Relaxed surfaces of SiAs2Be2Te (I-4m2)

Miller indices refer to the conventional cell with roughly a = 3.9 Å, c = 16.3 Å. A slab's termination, or an adsorbate's site, needn't be the most stable one. Unless it was free, the lattice is the bulk crystal's, which may come from another functional.

A (116) slab (12 As, 12 Be, 6 Si and 6 Te atoms), relaxed in r2SCAN+rVV10:
36
Lattice="5.4103 0 0 0 11.4974 0 0 0 23.9958" pbc="T T F"
Te 4.039 9.703 6.928
As 4.032 5.762 6.985
As 3.975 1.949 7.122
Be 5.072 7.633 7.539
Be 5.163 0.15 7.682
Si 5.089 3.917 7.71
Be 2.818 5.684 8.954
Te 1.473 7.715 9.045
Be 2.831 9.728 9.072
As 1.416 11.474 9.114
Si 2.759 1.926 9.153
As 1.455 3.914 9.22
As 4.139 9.586 10.934
Be 0.052 3.797 11.011
Te 4.127 5.809 11.013
Si 0.078 0.043 11.093
As 4.12 1.994 11.122
Be 0.099 7.796 11.068
Be 2.804 1.874 12.928
As 1.415 7.676 12.874
Si 2.783 9.627 12.903
Te 1.422 3.861 12.983
Be 2.758 5.873 12.984
As 1.433 0.084 13.062
As 4.16 5.756 14.776
Si 0.054 7.744 14.842
As 4.121 9.693 14.882
Be 0.126 11.439 14.924
Te 4.178 1.955 14.951
Be 0.113 3.986 15.041
Si 2.384 5.753 16.285
Be 2.458 9.52 16.314
Be 2.367 2.037 16.457
As 1.27 7.722 16.874
As 1.327 3.909 17.011
Te 1.334 11.464 17.068

A (001) slab (8 As, 8 Be, 4 Si and 4 Te atoms), relaxed in r2SCAN+rVV10:
24
Lattice="5.4103 0 0 0 5.4103 0 0 0 30.5488" pbc="T T F"
Te 1.353 1.353 6.977
Be 2.413 0.292 8.705
Be 0.292 2.413 8.705
As 4.058 1.353 9.756
As 1.353 4.058 9.756
Si 2.711 2.711 11.205
Si 5.404 5.404 11.205
As 1.353 1.353 12.626
As 4.058 4.058 12.635
Be 2.702 0.003 13.808
Be 0.003 2.702 13.808
Te 4.058 1.353 15.274
Te 1.353 4.058 15.274
Be 2.709 2.709 16.741
Be 5.407 5.407 16.741
As 1.353 1.353 17.914
As 4.058 4.058 17.923
Si 2.699 0.006 19.344
Si 0.006 2.699 19.344
As 4.058 1.353 20.793
As 1.353 4.058 20.793
Be 2.997 2.997 21.844
Be 5.118 5.118 21.844
Te 4.058 4.058 23.572

A (101) slab (8 As, 8 Be, 4 Si and 4 Te atoms), relaxed in r2SCAN+rVV10 with the first 8 atoms held:
24
Lattice="3.8256 0 0 -1.9128 8.366 0 0 0 28.2165" pbc="T T F"
Be 1.913 1.224 12.046
Te 0 2.652 12.381
Si 1.913 6.617 13.312
As 0 8.004 13.638
Be 0 3.643 14.579
As 1.913 4.792 14.849
Be 1.913 0.349 15.77
Te 0 1.778 16.105
As 1.913 6.828 7.324
Be 0 5.8 7.576
Te 0 3.528 8.449
Be 1.913 2.238 8.761
Si 1.913 7.474 9.515
As 1.913 0.454 9.97
Be 0 4.535 10.839
As 1.913 5.688 11.108
Si 1.913 5.781 16.999
As 0 7.159 17.392
Be 0 2.682 18.375
As 1.913 3.891 18.493
Be 0 7.981 19.512
Te 0 0.952 20.075
Si 1.913 5.3 20.326
As 0 6.251 21.275

A (100) slab (12 As, 12 Be, 6 Si and 6 Te atoms), relaxed in r2SCAN+rVV10:
36
Lattice="3.8256 0 0 0 16.2888 0 0 0 23.8241" pbc="T T F"
Te 0 4.15 6.892
As 0 9.436 6.9
As 0 15.025 7.019
Be 1.913 14.07 7.492
Be 1.913 2.964 7.568
Si 1.913 8.304 7.64
Te 1.913 12.081 8.881
Si 0 16.276 8.931
Be 0 5.4 9
Be 0 10.624 8.991
As 1.913 1.401 9.096
As 1.913 6.579 9.163
As 0 14.819 10.833
As 0 9.47 10.928
Be 1.913 13.62 10.855
Be 1.913 2.55 11.013
Te 0 4.021 11.02
Si 1.913 8.043 11.062
Be 0 10.695 12.811
Te 1.913 12.165 12.805
Si 0 16.187 12.762
As 1.913 1.326 12.896
Be 0 5.476 12.969
As 1.913 6.674 12.991
As 0 9.545 14.728
As 0 14.723 14.661
Be 1.913 2.48 14.833
Be 1.913 13.544 14.824
Te 0 3.936 14.943
Si 1.913 8.132 14.893
Si 0 0.16 16.184
Be 0 5.926 16.333
Be 0 11.108 16.256
As 1.913 6.881 16.805
As 1.913 1.291 16.924
Te 1.913 12.294 16.933
